Relaxed structures from a DFT study of the aqueous cleavage of the Si-Ge bond of SiH2(OH)-Ge(SiH3)3 (a cluster model of SiGe) by F⁻; 3 further explicit waters

They can include metastable forms and fragments. Learned potentials proposed many of the starting structures.

The reactants' complex (1 F, 1 Ge, 18 H, 4 O and 4 Si atoms, charge -1, singlet), relaxed in B3LYP-D4 in a continuum of water:
28
pbc="F F F"
O 1.643 -0.522 1.724
Si 1.788 -1.066 0.173
Ge 0.244 -0.052 -1.35
Si 0.444 2.331 -1.422
Si 0.733 -0.875 -3.544
Si -2.029 -0.616 -0.874
F -0.636 -0.651 2.722
O -1.195 1.873 2.444
O -1.388 -3.117 2.329
O 1.597 2.267 2.24
H 0.72 -0.595 2.156
H 1.598 -2.542 0.102
H 3.172 -0.751 -0.263
H -0.349 2.964 -0.338
H 1.864 2.748 -1.284
H -0.064 2.838 -2.724
H 0.603 -2.356 -3.597
H -0.208 -0.287 -4.533
H 2.119 -0.516 -3.948
H -2.151 -2.057 -0.528
H -2.556 0.192 0.255
H -2.877 -0.356 -2.068
H -1.051 0.89 2.536
H -1.59 1.985 1.566
H -1.127 -2.166 2.46
H -1.706 -3.161 1.416
H 1.786 1.326 2.043
H 0.617 2.273 2.308

The products' complex (1 F, 1 Ge, 18 H, 4 O and 4 Si atoms, charge -1, singlet), relaxed in B3LYP-D4 in a continuum of water:
28
pbc="F F F"
O -1.026 -0.649 2.145
Si -2.113 0.425 2.554
Ge -0.101 0.664 -1.563
Si -0.521 1.422 -3.792
Si 1.877 -0.684 -1.57
Si 0.217 2.546 -0.128
F -2.607 1.333 1.269
O 1.545 -0.647 2.606
O 1.512 -3.239 1.473
O -1.081 -2.698 0.522
H -1.309 -0.174 -1.099
H -1.621 1.446 3.519
H -3.393 -0.156 3.047
H 0.609 2.271 -4.254
H -1.769 2.228 -3.857
H -0.655 0.275 -4.728
H 1.569 -2.084 -1.959
H 2.529 -0.687 -0.237
H 2.84 -0.124 -2.555
H -0.936 3.48 -0.186
H 1.428 3.28 -0.588
H 0.438 2.13 1.28
H 0.553 -0.578 2.433
H 0.622 -3.151 1.062
H -1.121 -1.889 1.125
H 1.644 -2.36 1.892
H -1.086 -2.332 -0.375
H 1.953 -0.049 1.963

An intermediate (1 F, 1 Ge, 18 H, 4 O and 4 Si atoms, charge -1, singlet), relaxed in B3LYP-D4 in a continuum of water:
28
pbc="F F F"
O 1.754 2.192 -0.048
Si 0.713 2.919 -1.063
Ge -0.491 -1.299 -1.046
Si -1.406 -0.036 0.803
Si -1.476 -3.372 -0.281
Si -2.337 -0.77 -2.514
F 1.557 3.846 -2.107
O 2.678 -0.213 -0.439
O 2.604 -0.767 2.262
O 1.645 1.787 2.694
H 2.223 0.112 2.507
H -0.029 1.964 -1.904
H -0.128 3.854 -0.297
H -1.263 1.444 0.618
H -0.703 -0.321 2.093
H -2.86 -0.227 1.115
H -0.781 -3.911 0.933
H -1.361 -4.467 -1.297
H -2.928 -3.356 0.092
H -2.346 -1.62 -3.747
H -3.72 -0.909 -1.95
H -2.277 0.636 -3.024
H 1.867 -0.654 -0.789
H 1.611 2.033 1.741
H 2.139 1.276 -0.256
H 1.887 -1.4 2.421
H 0.718 1.758 2.975
H 2.709 -0.5 0.509

An intermediate (1 F, 1 Ge, 18 H, 4 O and 4 Si atoms, charge -1, singlet), relaxed in B3LYP-D4 in a continuum of water:
28
pbc="F F F"
O 0.477 -0.33 1.243
Si -0.418 -0.893 -0.078
Ge -0.372 1.418 -1.266
Si -1.421 3.285 -0.186
Si -1.547 1.318 -3.353
Si 1.747 2.328 -1.925
F -0.474 -2.483 0.693
O -1.096 -2.721 3.435
O 1.616 -1.784 3.321
O 1.792 -3.884 1.404
H 0.739 0.6 1.201
H -1.901 -0.816 -0.062
H 0.272 -1.471 -1.259
H -2.828 2.968 0.198
H -1.481 4.529 -1.009
H -0.714 3.653 1.076
H -1.564 2.606 -4.108
H -0.95 0.302 -4.269
H -2.973 0.925 -3.16
H 1.665 3.578 -2.738
H 2.593 2.655 -0.74
H 2.527 1.35 -2.74
H -1.101 -2.701 2.46
H -0.187 -2.412 3.635
H 1.252 -1.193 2.622
H 1.851 -2.588 2.813
H 1.53 -4.764 1.712
H 0.964 -3.476 1.076

A reactant or product on its own (1 Ge, 12 H, 1 O and 4 Si atoms, singlet), relaxed in B3LYP-D4 in a continuum of water:
18
pbc="F F F"
O 2.406 -1.253 -1.678
Si 2.153 0.007 -0.616
Ge -0.128 0.139 0.089
Si -1.524 0.631 -1.789
Si -0.368 1.852 1.74
Si -0.785 -1.957 1.033
H 2.176 -2.151 -1.392
H 2.548 1.218 -1.373
H 3.037 -0.13 0.574
H -1.398 -0.433 -2.819
H -2.948 0.719 -1.373
H -1.128 1.928 -2.399
H 0.483 1.553 2.922
H -1.783 1.941 2.185
H 0.037 3.171 1.186
H -0.593 -3.051 0.045
H 0.032 -2.262 2.237
H -2.217 -1.924 1.429
